Relaxed crystal structures

Zr2ON2 (Fddd), relaxed in r2SCAN:
{"group": "Fddd", "origin": 2, "cell": {"a": 6.434, "b": 9.113, "c": 19.151}, "sites": [["Zr", "16g", 0.125, 0.125, 0.0336], ["Zr", "16g", 0.125, 0.125, 0.3836], ["O", "16e", 0.3437, 0.125, 0.125], ["N", "32h", 0.102, 0.3571, 0.2009]]}

La2SbO2 (I4/mmm), relaxed in r2SCAN:
{"group": "I4/mmm", "cell": {"a": 4.054, "c": 14.031}, "sites": [["La", "4e", 0, 0, 0.3374], ["Sb", "2a", 0, 0, 0], ["O", "4d", 0, 0.5, 0.25]]}

La2AsO2 (Fddd), relaxed in r2SCAN:
{"group": "Fddd", "origin": 1, "cell": {"a": 7.941, "b": 8.363, "c": 27.111}, "sites": [["La", "32h", -0.0036, 0.2433, 0.0802], ["O", "16g", 0, 0, 0.1261], ["O", "16g", 0, 0, 0.3792], ["As", "16e", 0.1624, 0, 0]]}

YScS3 (Fddd), relaxed in r2SCAN:
{"group": "Fddd", "origin": 2, "cell": {"a": 7.861, "b": 10.866, "c": 22.389}, "sites": [["Sc", "16g", 0.125, 0.125, 0.0408], ["Y", "16g", 0.125, 0.125, 0.381], ["S", "16e", 0.3513, 0.125, 0.125], ["S", "32h", 0.1107, 0.3631, 0.2088]]}

Y2SeS2 (Fddd), relaxed in r2SCAN:
{"group": "Fddd", "origin": 2, "cell": {"a": 7.933, "b": 11.502, "c": 23.761}, "sites": [["Y", "16g", 0.125, 0.125, 0.0387], ["Y", "16g", 0.125, 0.125, 0.3799], ["Se", "16e", 0.377, 0.125, 0.125], ["S", "32h", 0.1119, 0.3616, 0.2041]]}

YZrNS2 (Fddd), relaxed in r2SCAN:
{"group": "Fddd", "origin": 2, "cell": {"a": 8.44, "b": 9.142, "c": 21.401}, "sites": [["Zr", "16g", 0.125, 0.125, 0.0527], ["Y", "16g", 0.125, 0.125, 0.383], ["N", "16e", 0.2882, 0.125, 0.125], ["S", "32h", 0.0994, 0.4032, 0.2086]]}

YZrPS2 (Fddd), relaxed in r2SCAN:
{"group": "Fddd", "origin": 2, "cell": {"a": 7.831, "b": 11.086, "c": 22.617}, "sites": [["Zr", "16g", 0.125, 0.125, 0.0464], ["Y", "16g", 0.125, 0.125, 0.3794], ["P", "16e", 0.3598, 0.125, 0.125], ["S", "32h", 0.1139, 0.3601, 0.2096]]}

LaYS3 (Fddd), relaxed in r2SCAN:
{"group": "Fddd", "origin": 2, "cell": {"a": 7.989, "b": 11.382, "c": 25.199}, "sites": [["La", "16g", 0.125, 0.125, 0.0398], ["Y", "16g", 0.125, 0.125, 0.3783], ["S", "16e", 0.3611, 0.125, 0.125], ["S", "32h", 0.1127, 0.3733, 0.1994]]}

Y2SeS2 (Immm), relaxed in r2SCAN:
{"group": "Immm", "cell": {"a": 4.036, "b": 5.38, "c": 12.746}, "sites": [["Y", "4i", 0, 0, 0.3396], ["Se", "2d", 0.5, 0, 0.5], ["S", "4j", 0.5, 0, 0.196]]}

Y2SeS2 (Pnma), relaxed in r2SCAN:
{"group": "Pbnm", "cell": {"a": 10.598, "b": 10.905, "c": 3.891}, "sites": [["Y", "4c", 0.3167, 0.9906, 0.25], ["Y", "4c", 0.494, 0.31, 0.25], ["S", "4c", 0.8724, 0.0431, 0.25], ["S", "4c", 0.5554, 0.8816, 0.25], ["Se", "4c", 0.197, 0.2285, 0.25]]}
